Relaxed structures: Ge/Al0.0625Ga0.9375As0.5P0.5 on GaAs(110)

Each layer is strained to the substrate's lattice, and an alloy is one quasirandom cell.

Bulk Al0.0625Ga0.9375As0.5P0.5, strained in its (110) plane (1 Al, 8 As, 15 Ga and 8 P atoms), relaxed in r2SCAN+rVV10:
32
Lattice="7.9917 0 0 0 11.302 0 0 0 7.7649" pbc="T T T"
Ga 4.046 0.037 0.974
P 2.013 4.222 0.985
P 5.98 4.224 0.984
Ga 7.99 5.546 0.974
Ga 3.998 5.591 1.018
As 2.011 9.924 0.987
P 5.979 9.922 0.989
Al 7.939 11.294 1.022
P 4.009 1.447 2.897
P 7.977 1.449 2.893
Ga 2 2.775 2.864
Ga 5.99 2.819 2.909
P 4.012 7.045 2.896
As 7.978 7.051 2.898
Ga 2.055 8.417 2.909
Ga 5.94 8.464 2.863
Ga 7.99 0.042 4.8
As 2.013 4.229 4.84
P 5.977 4.223 4.838
Ga 4.049 5.638 4.803
As 2.014 9.923 4.837
As 5.979 9.923 4.839
Ga 3.998 0.087 4.851
Ga 7.937 5.591 4.851
P 4.011 1.446 6.81
As 7.978 1.446 6.81
Ga 2.051 2.816 6.843
Ga 5.943 2.861 6.795
As 4.011 7.049 6.807
As 7.976 7.05 6.81
Ga 2.001 8.465 6.796
Ga 5.99 8.513 6.846

A superlattice of the two layers (2 Al, 16 As, 30 Ga, 64 Ge and 16 P atoms), relaxed in r2SCAN:
128
Lattice="7.9917 0 0 0 11.302 0 0 0 31.5172" pbc="T T T"
Ge 7.99 0.039 1.037
Ge 3.998 0.068 0.988
Ge 2.006 4.262 0.991
Ge 5.985 4.263 0.976
Ge 2.002 9.934 0.978
Ge 5.989 9.939 0.988
Ge 3.997 5.683 1.054
Ge 7.991 5.667 1.05
Ge 0.001 1.507 3.002
Ge 3.994 1.509 2.984
Ge 1.998 2.923 3.027
Ge 5.993 2.919 3.012
Ge 0.001 7.162 2.997
Ge 3.994 7.165 3.005
Ge 2.001 8.584 3.015
Ge 5.991 8.579 3.017
Ge -0.001 0.087 5
Ge 3.996 0.084 4.986
Ge 1.997 4.327 5.024
Ge 5.994 4.326 5.012
Ge 0 5.743 4.997
Ge 3.995 5.74 5
Ge 1.997 9.975 5.019
Ge 5.995 9.974 5.021
Ge 3.996 1.499 6.991
Ge 7.991 1.501 7
Ge 1.998 2.913 7.019
Ge 5.993 2.915 7.012
Ge 3.996 7.149 7.003
Ge 7.991 7.149 7
Ge 1.998 8.562 7.014
Ge 5.993 8.563 7.02
Ge 0 0.088 8.999
Ge 3.996 0.089 8.994
Ge 1.999 4.322 9.021
Ge 5.993 4.321 9.018
Ge -0.001 5.735 8.995
Ge 3.996 5.737 9.001
Ge 1.998 9.978 9.008
Ge 5.993 9.977 9.019
Ge 0 1.495 11
Ge 3.995 1.494 11
Ge 1.998 2.911 11.025
Ge 5.993 2.908 11.022
Ge 0.001 7.152 10.986
Ge 3.995 7.153 10.995
Ge 1.997 8.568 11.007
Ge 5.994 8.566 11.022
Ge 0 0.107 13.01
Ge 3.996 0.095 13.006
Ge 1.998 4.334 13.026
Ge 5.994 4.336 13.018
Ge 3.999 5.75 12.992
Ge 7.989 5.752 12.982
Ge 1.994 9.981 13.009
Ge 5.998 9.983 13.028
Ge 4.005 1.451 15.041
Ge 1.997 2.863 14.998
Ge 5.997 2.878 14.996
Ge 4 7.076 15.04
Ge 7.988 7.074 15.031
Ge 1.999 8.488 14.956
Ge 5.992 8.516 15.004
Ge 7.984 1.441 15.059
Ga 0 5.517 16.914
P 2.004 4.171 16.964
P 5.988 4.176 16.977
Ga 3.997 5.554 16.956
P 5.979 9.838 16.975
As 2.01 9.853 16.988
Al 7.936 11.23 17.006
Ga 4.051 11.268 16.978
Ga 2.001 2.684 18.829
Ga 5.942 8.365 18.84
P 4.011 1.36 18.903
P 7.976 1.363 18.888
Ga 5.99 2.732 18.885
P 4.014 6.95 18.884
As 7.977 6.959 18.888
Ga 2.053 8.311 18.889
Ga 3.999 0.008 20.847
As 2.013 4.145 20.803
P 5.977 4.14 20.813
Ga 7.937 5.505 20.837
Ga 4.049 5.552 20.788
As 2.015 9.843 20.803
As 5.978 9.845 20.804
Ga 7.99 11.262 20.79
P 4.011 1.366 22.8
As 7.979 1.365 22.794
Ga 2.05 2.735 22.808
Ga 5.943 2.778 22.767
As 4.011 6.971 22.785
As 7.977 6.97 22.792
Ga 2.001 8.385 22.764
Ga 5.991 8.432 22.81
P 2.012 4.143 24.711
P 5.981 4.145 24.712
Ga -0.001 5.468 24.722
As 2.01 9.842 24.721
P 5.98 9.84 24.715
Ga 4.046 11.255 24.72
Ga 3.998 5.51 24.757
Al 7.94 11.212 24.764
P 4.009 1.368 26.636
P 7.977 1.368 26.634
Ga 2.001 2.692 26.586
Ga 5.989 2.736 26.629
P 4.013 6.962 26.637
Ga 2.055 8.334 26.643
Ga 5.94 8.382 26.587
As 7.978 6.97 26.652
Ga 4.046 5.544 28.54
As 5.977 9.84 28.549
Ga -0.001 11.246 28.531
As 2.014 4.14 28.553
P 5.975 4.133 28.553
Ga 7.939 5.491 28.599
As 2.016 9.84 28.564
Ga 3.997 11.299 28.582
P 4.003 1.385 30.525
As 7.986 1.397 30.512
Ga 5.938 2.807 30.531
As 4.004 7.018 30.513
As 7.983 7.013 30.526
Ga 2.055 2.77 30.58
Ga 1.998 8.449 30.571
Ga 5.993 8.466 30.574
